Relaxed structures from a DFT study of As on Ga's site at the inversion domain boundary of the type IDB* on (10-10) in GaN (P63mc)

They can include metastable forms and reference structures, such as a clean host or a free molecule. Learned potentials proposed many of the starting structures, and made any amorphous part.

A guest at one site (AsGa143N144), relaxed in r2SCAN:
288
Lattice="9.551 0 0 0 10.3685 0 0 0 33.1744" pbc="T T T"
Ga 3.215 10.344 0.814
Ga 6.339 10.344 0.815
Ga 0.001 0.005 0.855
N 0.001 3.216 0.87
N 3.189 3.218 0.859
N 6.364 3.218 0.859
Ga 0.001 5.168 0.873
Ga 3.185 5.166 0.869
Ga 6.369 5.166 0.869
N 0.001 8.412 0.868
N 3.194 8.39 0.862
N 6.36 8.39 0.862
N 1.651 0.618 1.682
N 7.903 0.618 1.682
N 4.777 0.621 1.78
Ga 1.596 2.564 1.781
Ga 4.777 2.576 1.779
Ga 7.957 2.564 1.781
N 1.594 5.824 1.784
N 4.777 5.801 1.798
N 7.959 5.824 1.785
Ga 1.593 7.774 1.78
Ga 4.777 7.753 1.786
Ga 7.961 7.774 1.78
Ga 1.6 0.01 3.534
Ga 7.954 0.01 3.535
N 4.777 3.204 3.634
N 1.633 3.269 3.607
N 7.921 3.269 3.607
Ga 1.606 5.197 3.622
Ga 4.777 5.16 3.633
Ga 7.947 5.196 3.622
N 1.592 8.409 3.638
N 4.777 8.399 3.633
N 7.962 8.409 3.638
Ga 4.777 10.355 3.62
N 0.002 0.835 3.982
Ga 0.001 2.618 4.44
Ga 3.177 2.565 4.531
Ga 6.376 2.565 4.531
Ga 0.001 7.765 4.545
Ga 3.185 7.754 4.54
Ga 6.369 7.754 4.54
N 3.172 0.61 4.55
N 6.382 0.61 4.55
N 0.001 5.814 4.564
N 3.193 5.807 4.567
N 6.361 5.807 4.567
N 0.001 3.17 6.362
N 3.177 3.177 6.397
N 6.376 3.177 6.397
Ga 0.001 5.132 6.395
Ga 3.186 5.131 6.398
Ga 6.368 5.131 6.399
N 3.181 8.378 6.4
N 6.373 8.378 6.4
As 0 10.304 6.379
Ga 3.183 10.318 6.385
Ga 6.37 10.318 6.385
N 0.001 8.336 6.485
N 4.776 0.572 7.285
Ga 1.58 2.559 7.281
Ga 4.776 2.555 7.276
Ga 7.973 2.559 7.281
N 1.596 5.739 7.302
N 7.958 5.739 7.302
N 4.777 5.758 7.29
Ga 1.624 7.711 7.314
Ga 4.777 7.741 7.279
Ga 7.93 7.711 7.314
N 1.569 0.523 7.364
N 7.982 0.524 7.365
Ga 4.776 0.636 9.238
N 1.591 2.618 9.23
N 4.777 2.615 9.226
N 7.962 2.618 9.231
Ga 4.777 5.821 9.236
N 4.777 7.803 9.23
Ga 1.596 0.645 9.303
Ga 7.957 0.646 9.304
Ga 1.594 5.809 9.25
Ga 7.96 5.809 9.25
N 1.599 7.792 9.251
N 7.954 7.792 9.251
N 3.195 0.005 10.146
N 6.357 0.004 10.147
Ga 0.001 3.247 10.123
Ga 3.19 3.246 10.113
Ga 6.363 3.246 10.114
N 0.001 5.188 10.137
N 3.189 5.188 10.131
N 6.364 5.188 10.131
Ga 0.001 8.423 10.122
Ga 3.19 8.427 10.125
Ga 6.363 8.427 10.125
N 0.001 0.001 10.159
Ga 0.001 0.658 11.996
Ga 3.191 0.66 11.985
Ga 6.362 0.66 11.986
N 0.001 2.608 11.966
N 3.185 2.61 11.961
N 6.368 2.61 11.961
Ga 0.001 5.845 11.977
Ga 3.186 5.843 11.973
Ga 6.367 5.843 11.973
N 0.001 7.793 11.969
N 3.187 7.793 11.969
N 6.366 7.793 11.969
N 1.597 0.016 12.89
N 4.776 0.016 12.895
N 7.956 0.016 12.89
Ga 1.594 3.248 12.882
Ga 4.776 3.249 12.881
Ga 7.959 3.248 12.881
N 1.594 5.201 12.882
N 4.777 5.201 12.884
N 7.959 5.201 12.882
Ga 1.594 8.43 12.884
Ga 4.777 8.43 12.888
Ga 7.959 8.43 12.884
Ga 1.594 0.66 14.728
Ga 4.776 0.661 14.73
Ga 7.959 0.66 14.728
N 1.593 2.613 14.719
N 4.777 2.613 14.719
N 7.96 2.613 14.719
Ga 1.593 5.844 14.722
Ga 4.777 5.844 14.723
Ga 7.96 5.844 14.722
N 1.593 7.796 14.721
N 4.777 7.796 14.724
N 7.96 7.796 14.721
N 0.001 0.021 15.638
N 3.185 0.021 15.641
N 6.368 0.021 15.641
Ga 0.001 3.253 15.637
Ga 3.185 3.253 15.638
Ga 6.368 3.253 15.638
N 0.001 5.206 15.635
N 3.185 5.206 15.636
N 6.368 5.206 15.636
Ga 0.001 8.437 15.638
Ga 3.185 8.437 15.64
Ga 6.369 8.437 15.64
Ga 0.001 0.663 17.476
Ga 3.185 0.664 17.478
Ga 6.368 0.664 17.478
N 0.001 2.616 17.472
N 3.185 2.616 17.473
N 6.368 2.616 17.473
Ga 0.001 5.848 17.474
Ga 3.185 5.848 17.475
Ga 6.368 5.848 17.475
N 0.001 7.8 17.473
N 3.185 7.8 17.474
N 6.369 7.8 17.474
N 1.593 0.026 18.389
N 4.777 0.026 18.39
N 7.961 0.026 18.389
Ga 1.593 3.258 18.389
Ga 4.777 3.258 18.39
Ga 7.96 3.258 18.389
N 1.593 5.21 18.388
N 4.777 5.21 18.389
N 7.96 5.21 18.388
Ga 1.593 8.442 18.39
Ga 4.777 8.442 18.391
Ga 7.96 8.442 18.39
Ga 1.593 0.666 20.229
Ga 4.777 0.666 20.23
Ga 7.96 0.666 20.229
N 1.593 2.62 20.225
N 4.777 2.62 20.226
N 7.96 2.62 20.225
Ga 1.593 5.85 20.229
Ga 4.777 5.851 20.229
Ga 7.96 5.85 20.229
N 1.593 7.804 20.226
N 4.777 7.804 20.226
N 7.96 7.804 20.226
N 0.001 0.03 21.14
N 3.185 0.03 21.14
N 6.369 0.03 21.14
Ga 0.001 3.266 21.136
Ga 3.185 3.266 21.136
Ga 6.369 3.266 21.136
N 0.001 5.215 21.141
N 3.185 5.215 21.141
N 6.369 5.215 21.141
Ga 0.001 8.45 21.136
Ga 3.185 8.45 21.136
Ga 6.369 8.45 21.136
Ga 0.001 0.672 22.987
Ga 3.185 0.672 22.988
Ga 6.369 0.672 22.988
N 0.001 2.616 22.973
N 3.185 2.616 22.974
N 6.369 2.616 22.974
Ga 0.001 5.856 22.988
Ga 3.185 5.856 22.989
Ga 6.369 5.856 22.989
N 0.001 7.799 22.973
N 3.185 7.8 22.974
N 6.369 7.8 22.974
N 1.592 0.043 23.861
N 4.777 0.043 23.862
N 7.961 0.043 23.861
Ga 1.593 3.248 23.861
Ga 4.777 3.248 23.861
Ga 7.961 3.248 23.861
N 1.593 5.229 23.865
N 4.777 5.229 23.866
N 7.961 5.229 23.865
Ga 1.593 8.431 23.86
Ga 4.777 8.431 23.86
Ga 7.961 8.431 23.86
N 1.592 3.187 25.803
N 4.777 3.187 25.803
N 7.961 3.187 25.803
Ga 1.593 5.167 25.813
Ga 4.777 5.167 25.813
Ga 7.961 5.167 25.813
N 1.592 8.37 25.802
N 4.777 8.371 25.803
N 7.961 8.37 25.802
Ga 1.592 10.352 25.807
Ga 4.777 10.352 25.808
Ga 7.962 10.352 25.807
N 0.001 0.616 26.69
N 3.183 0.616 26.685
N 6.37 0.616 26.685
Ga 0.001 2.56 26.685
Ga 3.184 2.56 26.683
Ga 6.369 2.56 26.683
N 0.001 5.8 26.697
N 3.184 5.8 26.695
N 6.369 5.8 26.695
Ga 0.001 7.744 26.685
Ga 3.184 7.743 26.683
Ga 6.369 7.743 26.683
N 0.001 3.203 28.528
N 3.183 3.203 28.526
N 6.37 3.203 28.526
Ga 0.001 5.152 28.54
Ga 3.184 5.151 28.538
Ga 6.37 5.151 28.538
N 0.001 8.386 28.528
N 3.184 8.385 28.526
N 6.37 8.385 28.526
Ga 0.001 10.336 28.533
Ga 3.182 10.335 28.525
Ga 6.372 10.335 28.525
N 1.593 0.613 29.435
N 4.777 0.614 29.415
N 7.96 0.613 29.435
Ga 1.593 2.567 29.446
Ga 4.777 2.568 29.439
Ga 7.961 2.567 29.446
N 1.593 5.797 29.448
N 4.777 5.796 29.444
N 7.961 5.797 29.448
Ga 4.777 7.748 29.44
Ga 1.593 7.751 29.447
Ga 7.961 7.751 29.447
Ga 4.777 10.342 31.245
N 1.593 3.21 31.283
N 4.777 3.211 31.274
N 7.961 3.21 31.283
Ga 1.592 5.161 31.29
Ga 4.777 5.16 31.285
Ga 7.961 5.161 31.29
N 1.594 8.393 31.284
N 4.777 8.389 31.276
N 7.96 8.393 31.284
Ga 1.594 10.348 31.276
Ga 7.96 10.348 31.276
N 0.001 0.622 32.18
N 3.201 0.62 32.159
N 6.352 0.62 32.159
Ga 0.001 2.573 32.204
Ga 3.188 2.572 32.197
Ga 6.365 2.572 32.197
N 0.001 5.805 32.207
N 3.186 5.801 32.203
N 6.367 5.801 32.203
Ga 0.001 7.761 32.207
Ga 3.187 7.751 32.198
Ga 6.367 7.751 32.198

A guest at one site (AsGa143N144), relaxed in r2SCAN:
288
Lattice="9.551 0 0 0 10.3685 0 0 0 33.1744" pbc="T T T"
N 3.194 8.382 0.844
N 6.356 8.382 0.844
N 0 3.188 0.872
N 3.179 3.191 0.887
N 6.371 3.191 0.887
Ga 0 5.142 0.861
Ga 3.187 5.147 0.87
Ga 6.363 5.147 0.87
N 0 8.382 0.865
Ga 0 10.334 0.884
Ga 3.181 10.332 0.871
Ga 6.369 10.332 0.871
N 1.592 0.614 1.805
N 4.775 0.598 1.79
N 7.958 0.614 1.805
Ga 4.775 2.544 1.789
Ga 1.583 2.563 1.795
Ga 7.967 2.563 1.795
N 1.59 5.773 1.765
N 4.775 5.79 1.793
N 7.96 5.773 1.765
Ga 1.607 7.719 1.751
Ga 4.775 7.75 1.789
Ga 7.943 7.719 1.751
N 4.775 3.187 3.626
Ga 4.775 5.143 3.63
Ga 1.57 5.278 3.645
Ga 7.98 5.278 3.645
N 1.694 8.288 3.563
N 7.857 8.288 3.563
N 4.775 8.389 3.631
Ga 1.623 10.241 3.614
Ga 7.927 10.241 3.614
Ga 4.775 10.339 3.634
N 1.544 3.299 3.656
N 8.006 3.299 3.656
N 3.171 0.616 4.541
N 6.379 0.616 4.541
As 0 2.54 4.534
Ga 3.177 2.56 4.546
Ga 6.373 2.56 4.546
Ga 3.211 7.714 4.547
Ga 6.34 7.714 4.547
Ga 0 8.001 4.546
N 3.202 5.771 4.567
N 6.348 5.771 4.567
N 0 5.917 4.556
N 0 10.162 4.555
N 0 3.301 6.321
N 3.186 3.197 6.38
N 6.364 3.197 6.38
Ga 3.191 5.142 6.409
Ga 6.359 5.142 6.409
Ga 0 5.269 6.378
N 3.18 8.388 6.39
N 6.37 8.388 6.39
Ga 0 10.238 6.439
Ga 3.173 10.334 6.39
Ga 6.377 10.334 6.39
N 0 8.297 6.524
N 1.58 0.612 7.266
N 4.775 0.584 7.272
N 7.971 0.612 7.266
Ga 1.588 2.587 7.257
Ga 4.775 2.559 7.269
Ga 7.963 2.587 7.257
N 1.612 5.751 7.307
N 4.775 5.778 7.293
N 7.939 5.751 7.307
Ga 1.615 7.729 7.312
Ga 7.935 7.729 7.312
Ga 4.775 7.765 7.281
Ga 4.775 0.649 9.222
Ga 1.59 0.661 9.217
Ga 7.96 0.661 9.217
N 1.585 2.648 9.202
N 4.775 2.632 9.213
N 7.965 2.648 9.202
Ga 1.594 5.829 9.249
Ga 4.775 5.844 9.237
Ga 7.956 5.829 9.249
N 4.775 7.824 9.229
N 1.603 7.807 9.255
N 7.947 7.807 9.255
N 0 0.026 10.106
N 3.18 0.028 10.11
N 6.37 0.028 10.11
Ga 0 3.267 10.103
Ga 3.184 3.264 10.096
Ga 6.366 3.264 10.096
N 0 5.206 10.131
N 3.189 5.205 10.128
N 6.361 5.205 10.128
Ga 0 8.445 10.104
Ga 3.186 8.449 10.118
Ga 6.364 8.449 10.118
N 0 2.624 11.946
N 3.181 2.626 11.943
N 6.369 2.626 11.943
Ga 0 0.673 11.952
Ga 3.182 0.677 11.954
Ga 6.368 0.677 11.954
Ga 0 5.865 11.966
Ga 3.185 5.861 11.966
Ga 6.365 5.861 11.966
N 0 7.814 11.957
N 3.187 7.811 11.963
N 6.363 7.811 11.963
N 1.591 0.034 12.867
N 4.775 0.035 12.866
N 7.959 0.034 12.867
Ga 1.591 3.263 12.864
Ga 4.775 3.263 12.862
Ga 7.959 3.263 12.864
N 1.592 5.217 12.874
N 4.775 5.216 12.876
N 7.958 5.217 12.874
Ga 1.591 8.448 12.871
Ga 4.775 8.449 12.878
Ga 7.959 8.448 12.871
Ga 1.591 0.673 14.706
Ga 4.775 0.674 14.707
Ga 7.959 0.673 14.706
N 1.591 2.626 14.704
N 4.775 2.627 14.703
N 7.959 2.626 14.704
Ga 1.592 5.858 14.712
Ga 4.775 5.857 14.713
Ga 7.958 5.858 14.712
N 1.591 7.811 14.711
N 4.775 7.811 14.715
N 7.959 7.811 14.711
N 0 0.035 15.624
N 3.183 0.035 15.624
N 6.367 0.035 15.624
Ga 0 3.265 15.623
Ga 3.183 3.265 15.623
Ga 6.367 3.265 15.623
N 0 5.218 15.628
N 3.183 5.218 15.629
N 6.367 5.218 15.629
Ga 0 8.449 15.627
Ga 3.183 8.45 15.628
Ga 6.368 8.45 15.628
Ga 0 0.673 17.463
Ga 3.183 0.673 17.463
Ga 6.367 0.673 17.463
N 0 2.627 17.462
N 3.183 2.627 17.462
N 6.367 2.627 17.462
Ga 0 5.857 17.465
Ga 3.183 5.857 17.466
Ga 6.367 5.857 17.466
N 0 7.811 17.465
N 3.183 7.811 17.466
N 6.367 7.811 17.466
N 1.591 0.035 18.381
N 4.775 0.035 18.381
N 7.959 0.035 18.381
Ga 1.591 3.266 18.379
Ga 4.775 3.266 18.38
Ga 7.959 3.266 18.38
N 1.591 5.219 18.383
N 4.775 5.219 18.383
N 7.959 5.219 18.383
Ga 1.591 8.451 18.382
Ga 4.775 8.45 18.381
Ga 7.959 8.451 18.382
Ga 1.591 0.672 20.221
Ga 4.775 0.672 20.221
Ga 7.959 0.672 20.221
N 1.591 2.627 20.219
N 4.775 2.627 20.219
N 7.959 2.627 20.219
Ga 1.591 5.856 20.222
Ga 4.775 5.856 20.222
Ga 7.959 5.856 20.222
N 1.591 7.811 20.22
N 4.775 7.811 20.22
N 7.959 7.811 20.22
N 0 0.036 21.137
N 3.183 0.036 21.137
N 6.367 0.036 21.137
Ga 0 3.27 21.13
Ga 3.183 3.27 21.13
Ga 6.367 3.27 21.13
N 0 5.22 21.138
N 3.183 5.22 21.138
N 6.367 5.22 21.138
Ga 0 8.455 21.13
Ga 3.183 8.454 21.13
Ga 6.367 8.454 21.13
Ga 0 0.674 22.985
Ga 3.183 0.674 22.985
Ga 6.367 0.674 22.985
N 0 2.618 22.971
N 3.183 2.618 22.971
N 6.367 2.618 22.971
Ga 0 5.858 22.985
Ga 3.183 5.858 22.985
Ga 6.367 5.858 22.985
N 0 7.802 22.97
N 3.183 7.802 22.97
N 6.367 7.802 22.97
N 1.591 0.046 23.865
N 4.775 0.046 23.866
N 7.959 0.046 23.865
Ga 1.591 3.248 23.858
Ga 4.775 3.248 23.858
Ga 7.959 3.248 23.858
N 1.591 5.229 23.866
N 4.775 5.229 23.866
N 7.959 5.229 23.866
Ga 1.591 8.433 23.856
Ga 4.775 8.433 23.856
Ga 7.959 8.433 23.856
N 1.591 3.182 25.805
N 4.775 3.182 25.804
N 7.959 3.182 25.805
Ga 1.591 5.163 25.812
Ga 4.775 5.163 25.811
Ga 7.959 5.163 25.812
N 1.591 8.367 25.801
N 4.775 8.367 25.801
N 7.959 8.367 25.801
Ga 1.591 10.348 25.812
Ga 4.775 10.348 25.812
Ga 7.959 10.348 25.812
N 0 0.609 26.699
N 3.183 0.61 26.699
N 6.367 0.61 26.699
Ga 0 2.554 26.686
Ga 3.183 2.554 26.686
Ga 6.367 2.554 26.686
N 0 5.793 26.698
N 3.183 5.793 26.697
N 6.367 5.793 26.697
Ga 0 7.738 26.682
Ga 3.183 7.738 26.681
Ga 6.368 7.738 26.681
N 0 3.192 28.534
N 3.184 3.192 28.535
N 6.366 3.192 28.535
Ga 0 5.142 28.539
Ga 3.183 5.141 28.538
Ga 6.367 5.141 28.538
N 0 8.376 28.528
N 3.182 8.377 28.526
N 6.368 8.377 28.526
Ga 0 10.326 28.54
Ga 3.183 10.326 28.54
Ga 6.367 10.326 28.54
N 1.592 5.785 29.448
N 4.775 5.784 29.447
N 7.958 5.785 29.448
Ga 1.591 7.74 29.444
Ga 4.775 7.739 29.437
Ga 7.959 7.74 29.444
N 1.591 0.601 29.452
N 4.775 0.602 29.451
N 7.959 0.601 29.452
Ga 1.592 2.555 29.45
Ga 4.775 2.555 29.453
Ga 7.958 2.555 29.45
N 1.591 3.193 31.292
N 4.775 3.192 31.298
N 7.959 3.193 31.292
Ga 1.592 5.147 31.288
Ga 4.775 5.145 31.286
Ga 7.958 5.147 31.288
N 1.592 8.377 31.282
N 4.775 8.379 31.27
N 7.958 8.377 31.282
Ga 1.591 10.329 31.291
Ga 4.775 10.331 31.289
Ga 7.959 10.329 31.291
N 0 0.599 32.213
N 3.182 0.603 32.208
N 6.368 0.603 32.208
Ga 0 2.549 32.205
Ga 3.18 2.554 32.212
Ga 6.37 2.554 32.212
N 0 5.786 32.2
N 3.186 5.783 32.204
N 6.365 5.783 32.204
Ga 0 7.742 32.202
Ga 3.189 7.739 32.192
Ga 6.361 7.739 32.192

A guest at one site (AsGa143N144), relaxed in r2SCAN:
288
Lattice="9.551 0 0 0 10.3685 0 0 0 33.1744" pbc="T T T"
N 0.001 3.17 0.832
N 3.194 3.174 0.848
N 6.359 3.174 0.849
Ga 0.001 10.298 0.845
Ga 3.194 10.304 0.846
Ga 6.359 10.304 0.846
Ga 0.001 5.125 0.856
Ga 3.186 5.128 0.863
Ga 6.367 5.128 0.863
N 0.001 8.349 0.86
N 3.185 8.353 0.862
N 6.367 8.353 0.862
Ga 1.595 2.516 1.717
Ga 7.958 2.516 1.718
N 1.597 0.572 1.753
N 4.776 0.581 1.778
N 7.955 0.572 1.753
Ga 4.776 2.534 1.782
N 1.589 5.758 1.786
N 4.776 5.766 1.782
N 7.964 5.758 1.786
Ga 1.593 7.714 1.78
Ga 4.776 7.72 1.786
Ga 7.96 7.714 1.78
N 1.563 3.149 3.557
N 7.991 3.149 3.558
N 4.776 3.183 3.626
Ga 4.776 5.142 3.626
Ga 1.579 5.151 3.635
Ga 7.974 5.151 3.635
N 1.592 8.359 3.619
N 4.776 8.369 3.621
N 7.96 8.359 3.619
Ga 1.62 10.305 3.586
Ga 4.776 10.325 3.626
Ga 7.932 10.305 3.586
N 0.001 0.6 4.448
N 3.178 0.604 4.531
N 6.374 0.604 4.531
N 3.18 5.774 4.533
N 6.373 5.774 4.533
Ga 3.186 7.733 4.548
Ga 6.367 7.733 4.548
As 0.002 2.546 4.571
Ga 3.182 2.547 4.559
Ga 6.371 2.547 4.559
N 0.001 5.763 4.579
Ga 0.001 7.73 4.557
Ga 0 0.015 6.402
N 3.167 3.224 6.386
N 6.385 3.224 6.386
Ga 3.177 5.174 6.401
Ga 6.375 5.174 6.402
N 0 8.442 6.372
N 3.196 8.427 6.371
N 6.356 8.427 6.371
Ga 3.184 10.367 6.401
Ga 6.368 10.367 6.401
Ga 0 5.22 6.506
N 0 3.483 7.095
N 1.591 0.631 7.277
N 4.776 0.63 7.274
N 7.961 0.631 7.277
Ga 4.776 2.61 7.285
N 4.776 5.793 7.269
N 1.636 5.888 7.272
N 7.916 5.889 7.272
Ga 1.605 7.83 7.286
Ga 4.776 7.777 7.275
Ga 7.947 7.83 7.286
Ga 1.601 2.632 7.388
Ga 7.95 2.632 7.389
Ga 4.776 0.678 9.233
N 4.776 2.658 9.231
Ga 4.776 5.848 9.226
Ga 1.596 5.868 9.219
Ga 7.956 5.868 9.219
N 4.776 7.827 9.217
N 1.592 7.857 9.233
N 7.959 7.857 9.233
Ga 1.6 0.649 9.253
Ga 7.952 0.649 9.253
N 1.645 2.593 9.332
N 7.907 2.593 9.332
N 0 0.028 10.125
N 3.2 0.025 10.125
N 6.352 0.025 10.125
Ga 0 3.275 10.065
N 0 5.228 10.103
N 3.184 5.224 10.118
N 6.368 5.224 10.118
Ga 0 8.463 10.122
Ga 3.192 8.457 10.115
Ga 6.36 8.457 10.115
Ga 3.202 3.275 10.155
Ga 6.35 3.275 10.155
Ga 0 0.701 11.958
Ga 3.188 0.687 11.966
Ga 6.364 0.687 11.966
N 0 2.647 11.953
N 3.2 2.634 11.993
N 6.352 2.634 11.993
Ga 0 5.862 11.951
Ga 3.184 5.87 11.962
Ga 6.368 5.87 11.962
N 0 7.814 11.961
N 3.186 7.818 11.959
N 6.366 7.818 11.959
N 1.591 0.043 12.87
N 4.776 0.038 12.881
N 7.961 0.043 12.87
Ga 1.588 3.27 12.871
Ga 4.776 3.275 12.906
Ga 7.964 3.27 12.871
N 1.592 5.225 12.87
N 4.776 5.229 12.878
N 7.96 5.225 12.87
Ga 1.591 8.457 12.87
Ga 4.776 8.455 12.876
Ga 7.961 8.457 12.87
Ga 1.592 0.681 14.709
Ga 4.776 0.679 14.716
Ga 7.96 0.681 14.709
N 1.592 2.633 14.716
N 4.776 2.63 14.737
N 7.96 2.633 14.716
Ga 1.592 5.864 14.707
Ga 4.776 5.866 14.714
Ga 7.96 5.864 14.707
N 1.593 7.817 14.71
N 4.776 7.817 14.715
N 7.959 7.817 14.71
N 0.001 0.039 15.627
N 3.182 0.038 15.63
N 6.37 0.038 15.63
Ga 0.001 3.27 15.628
Ga 3.18 3.27 15.634
Ga 6.372 3.27 15.634
N 0.001 5.224 15.627
N 3.183 5.224 15.629
N 6.369 5.224 15.629
Ga 0.001 8.455 15.624
Ga 3.183 8.455 15.627
Ga 6.369 8.455 15.627
Ga 0.001 0.676 17.462
Ga 3.183 0.676 17.465
Ga 6.369 0.676 17.465
N 0.001 2.629 17.468
N 3.182 2.629 17.472
N 6.37 2.629 17.472
Ga 0.001 5.861 17.462
Ga 3.183 5.861 17.464
Ga 6.369 5.861 17.464
N 0.001 7.814 17.464
N 3.184 7.814 17.466
N 6.368 7.814 17.466
N 1.592 0.036 18.382
N 4.776 0.037 18.382
N 7.961 0.036 18.382
Ga 1.591 3.268 18.382
Ga 4.776 3.268 18.38
Ga 7.961 3.268 18.382
N 1.592 5.221 18.382
N 4.776 5.221 18.382
N 7.961 5.221 18.382
Ga 1.592 8.453 18.378
Ga 4.776 8.453 18.378
Ga 7.96 8.453 18.378
Ga 1.592 0.672 20.219
Ga 4.776 0.672 20.218
Ga 7.96 0.672 20.219
N 1.592 2.626 20.221
N 4.776 2.626 20.22
N 7.96 2.626 20.221
Ga 1.592 5.857 20.219
Ga 4.776 5.857 20.218
Ga 7.96 5.857 20.219
N 1.592 7.811 20.218
N 4.776 7.811 20.218
N 7.96 7.811 20.218
N 0.001 0.034 21.136
N 3.184 0.034 21.135
N 6.368 0.034 21.135
Ga 0.001 3.269 21.127
Ga 3.184 3.269 21.126
Ga 6.368 3.269 21.126
N 0.001 5.219 21.136
N 3.184 5.219 21.136
N 6.368 5.219 21.136
Ga 0.001 8.454 21.125
Ga 3.184 8.454 21.125
Ga 6.368 8.454 21.125
Ga 0.001 0.67 22.979
Ga 3.184 0.67 22.979
Ga 6.368 0.67 22.979
N 0.001 2.615 22.968
N 3.184 2.615 22.967
N 6.368 2.615 22.967
Ga 0.001 5.855 22.98
Ga 3.184 5.855 22.979
Ga 6.368 5.855 22.979
N 0.001 7.799 22.967
N 3.184 7.799 22.967
N 6.368 7.799 22.967
Ga 1.592 3.245 23.849
Ga 4.776 3.245 23.848
Ga 7.96 3.245 23.849
Ga 1.593 8.428 23.849
Ga 4.776 8.428 23.849
Ga 7.96 8.428 23.849
N 1.593 0.041 23.861
N 4.776 0.041 23.86
N 7.96 0.041 23.861
N 1.593 5.226 23.862
N 4.776 5.226 23.861
N 7.96 5.226 23.862
N 1.592 3.175 25.796
N 4.776 3.175 25.795
N 7.96 3.175 25.796
Ga 1.593 5.156 25.804
Ga 4.776 5.156 25.803
Ga 7.96 5.156 25.804
N 1.592 8.359 25.797
N 4.776 8.359 25.797
N 7.96 8.359 25.797
Ga 1.592 10.34 25.803
Ga 4.776 10.34 25.802
Ga 7.96 10.34 25.803
N 0.001 0.6 26.691
N 3.184 0.6 26.69
N 6.368 0.6 26.69
Ga 0.001 2.545 26.672
Ga 3.184 2.545 26.67
Ga 6.368 2.545 26.67
N 0.001 5.785 26.693
N 3.185 5.785 26.692
N 6.368 5.785 26.692
Ga 0.001 7.729 26.674
Ga 3.184 7.729 26.673
Ga 6.368 7.729 26.673
N 0.001 3.179 28.522
N 3.185 3.18 28.519
N 6.368 3.18 28.519
Ga 0.001 5.129 28.529
Ga 3.185 5.129 28.528
Ga 6.368 5.129 28.528
N 0.001 8.363 28.524
N 3.184 8.363 28.524
N 6.368 8.363 28.524
Ga 0.001 10.312 28.527
Ga 3.184 10.312 28.525
Ga 6.368 10.312 28.525
N 1.593 0.586 29.438
N 4.776 0.587 29.436
N 7.959 0.586 29.438
Ga 1.594 2.54 29.429
Ga 4.776 2.541 29.428
Ga 7.958 2.54 29.429
N 1.593 5.771 29.442
N 4.776 5.771 29.443
N 7.96 5.771 29.442
Ga 1.593 7.724 29.436
Ga 4.776 7.724 29.436
Ga 7.96 7.724 29.436
N 1.597 3.175 31.271
N 4.776 3.177 31.268
N 7.956 3.175 31.271
Ga 1.594 5.128 31.277
Ga 4.776 5.13 31.278
Ga 7.959 5.128 31.277
N 1.593 8.358 31.279
N 4.776 8.358 31.279
N 7.959 8.358 31.279
Ga 1.594 10.31 31.272
Ga 4.776 10.31 31.268
Ga 7.958 10.31 31.272
N 0.001 0.579 32.188
N 3.187 0.582 32.189
N 6.365 0.582 32.189
Ga 0.001 2.533 32.17
Ga 3.191 2.535 32.182
Ga 6.362 2.535 32.183
N 0.001 5.764 32.196
N 3.184 5.765 32.2
N 6.369 5.765 32.2
Ga 0.001 7.717 32.192
Ga 3.185 7.718 32.195
Ga 6.368 7.718 32.195
